Relaxed surfaces of Ti3SiC2 (P63/mmc)

Miller indices refer to the conventional cell with roughly a = 3.1 Å, c = 17.7 Å. A slab's termination, or an adsorbate's site, needn't be the most stable one. Unless it was free, the lattice is the bulk crystal's, which may come from another functional.

A (0001) slab (8 C, 4 Si and 12 Ti atoms), relaxed in r2SCAN with the first 10 atoms held:
24
Lattice="3.0674 0 0 0 5.3128 0 0 0 30.3459" pbc="T T F"
Ti 0 0 11.77
Ti 1.534 2.656 11.77
C 0 1.771 13.051
C 1.534 4.427 13.051
Ti 1.534 0.885 14.156
Ti 0 3.542 14.156
Si 0 0 16.19
Si 1.534 2.656 16.19
Ti 1.534 0.885 18.225
Ti 0 3.542 18.225
Si 1.534 2.851 7.245
Si 0 4.713 7.309
Ti 0 1.794 9.301
Ti 1.534 4.411 9.456
C 1.534 0.9 10.437
C 0 3.523 10.518
C 0 1.771 19.328
C 1.534 4.428 19.327
Ti 0 0 20.592
Ti 1.534 2.657 20.592
C 1.534 0.886 21.928
C 0 3.542 21.928
Ti 0 1.771 22.955
Ti 1.534 4.428 22.955

A (10-12) slab (16 C, 8 Si and 24 Ti atoms), relaxed in r2SCAN:
48
Lattice="3.0674 0 0 0 18.4613 0 0 0 24.9867" pbc="T T F"
Si 1.534 3.312 7.634
C 1.534 9.401 7.579
Ti 0 1.181 7.799
C 1.534 18.321 8.136
Ti 0 10.262 8.42
Ti 1.534 7.844 8.755
Ti 0 16.907 8.764
Ti 0 5.047 8.887
C 1.534 15.426 9.114
Ti 0 14.161 9.67
C 1.534 5.974 9.937
C 0 8.714 9.896
Si 1.534 11.97 9.925
Si 0 2.696 9.953
Ti 1.534 0.472 10.22
C 0 17.619 10.738
Ti 1.534 9.511 11.091
Ti 0 6.939 11.208
Ti 1.534 16.156 11.247
Ti 1.534 4.411 11.395
C 0 14.677 11.696
Ti 1.534 13.363 12.229
Si 1.534 1.948 12.4
C 1.534 7.907 12.433
C 0 5.203 12.553
Si 0 11.162 12.586
Ti 0 18.208 12.757
C 1.534 16.894 13.29
Ti 0 8.699 13.592
Ti 0 15.416 13.74
Ti 1.534 6.171 13.778
Ti 0 3.599 13.895
C 1.534 13.953 14.249
Ti 0 12.638 14.766
C 0 7.136 15.049
Si 1.534 10.414 15.033
Si 0 1.14 15.061
C 1.534 4.396 15.091
Ti 1.534 17.41 15.316
C 0 16.146 15.872
Ti 1.534 8.063 16.1
Ti 0 5.266 16.232
Ti 1.534 14.664 16.223
Ti 1.534 2.848 16.566
C 0 13.25 16.85
Ti 1.534 11.929 17.188
C 0 3.709 17.408
Si 0 9.798 17.353

A (10-13) slab (20 C, 10 Si and 30 Ti atoms), relaxed in r2SCAN with the first 24 atoms held:
60
Lattice="3.0674 0 0 1.5337 19.3933 0 0 0 27.3201" pbc="T T F"
Ti 3.067 4.429 11.444
Ti 1.534 6.968 11.617
Ti 3.067 9.507 11.79
Si 3.067 1.846 12.222
Ti 3.067 19.021 12.194
C 1.534 17.651 12.547
C 1.534 5.072 12.705
Ti 3.067 16.119 12.828
C 3.067 7.772 12.951
C 1.534 14.587 13.108
Si 1.534 10.997 13.433
Ti 3.067 13.216 13.462
Ti 1.534 3.337 13.866
Ti 3.067 5.876 14.039
Ti 1.534 8.415 14.212
Si 1.534 0.755 14.644
Ti 1.534 17.93 14.615
C 3.067 16.559 14.969
C 3.067 3.98 15.127
Ti 1.534 15.027 15.249
C 1.534 6.68 15.372
C 3.067 13.495 15.53
Si 3.067 9.906 15.855
Ti 1.534 12.124 15.884
Ti 1.534 1.699 7.47
Si 3.067 3.832 7.543
C 3.067 0.345 7.642
Ti 3.067 18.254 8.079
C 3.067 9.634 8.17
C 1.534 16.726 8.23
Ti 3.067 15.407 8.649
Si 1.534 13.098 8.743
Ti 1.534 5.342 9.048
Ti 1.534 10.495 9.016
Ti 3.067 8.088 9.305
Ti 3.067 0.701 9.801
Si 1.534 2.907 9.806
C 3.067 18.711 10.121
C 3.067 6.13 10.212
Ti 1.534 17.21 10.429
C 1.534 8.859 10.505
C 3.067 15.692 10.696
Si 3.067 12.158 10.762
Ti 1.534 14.352 11.073
Ti 3.067 2.254 16.29
Ti 1.534 4.796 16.47
Ti 3.067 7.355 16.616
Ti 3.067 16.789 17.052
Si 1.534 19.018 17.094
C 1.534 15.449 17.441
C 1.534 2.9 17.572
Ti 3.068 13.923 17.585
C 3.067 5.635 17.869
C 1.534 12.4 18.022
Ti 3.068 11.046 18.2
Si 1.534 8.818 18.314
Ti 1.534 1.149 18.796
Ti 3.067 3.604 18.846
Ti 1.534 6.313 19.005
C 3.067 1.872 19.752

A (10-14) slab (20 C, 10 Si and 30 Ti atoms), relaxed in r2SCAN:
60
Lattice="3.0674 0 0 0 20.6276 0 0 0 25.5232" pbc="T T F"
C 1.534 7.877 7.29
Ti 0 3.522 7.754
Ti 1.534 19.484 8.143
Si 0 1.026 8.186
Ti 1.534 6.163 8.18
Ti 0 8.623 8.222
C 0 18.12 8.16
Si 0 11.295 8.321
C 0 15.03 8.299
Ti 1.534 16.567 8.376
Ti 1.534 13.664 8.528
C 1.534 4.068 8.96
C 0 6.801 9.486
Ti 1.534 2.244 10.06
Si 1.534 10.121 10.159
Ti 0 18.133 10.333
Ti 0 4.789 10.425
C 1.534 16.731 10.466
C 1.534 13.657 10.588
Ti 0 15.208 10.558
Si 1.534 20.295 10.63
Ti 1.534 7.355 10.802
Ti 0 12.276 10.774
C 0 2.784 11.363
C 1.534 5.476 11.8
Ti 0 0.962 12.414
Ti 1.534 16.774 12.592
Si 0 8.618 12.657
C 0 15.348 12.702
Ti 1.534 3.472 12.762
C 0 12.223 12.822
Ti 1.534 13.786 12.762
Ti 1.534 10.797 12.931
Si 0 18.954 12.866
Ti 0 5.982 13.109
C 1.534 1.468 13.723
C 0 4.16 14.16
Ti 0 15.296 14.749
Ti 1.534 20.217 14.721
Si 1.534 7.277 14.893
C 1.534 13.915 14.935
Ti 0 12.364 14.965
Ti 0 2.155 15.098
C 1.534 10.841 15.057
Ti 0 9.438 15.19
Si 1.534 17.451 15.365
Ti 1.534 4.7 15.463
C 0 0.143 16.037
C 1.534 2.876 16.564
Ti 1.534 13.907 16.995
Ti 1.534 11.005 17.147
C 0 12.542 17.224
Si 0 16.277 17.202
Ti 1.534 0.78 17.343
Si 0 5.918 17.337
Ti 0 18.948 17.301
Ti 1.534 8.088 17.38
C 0 9.451 17.363
Ti 0 3.421 17.769
C 1.534 19.694 18.233
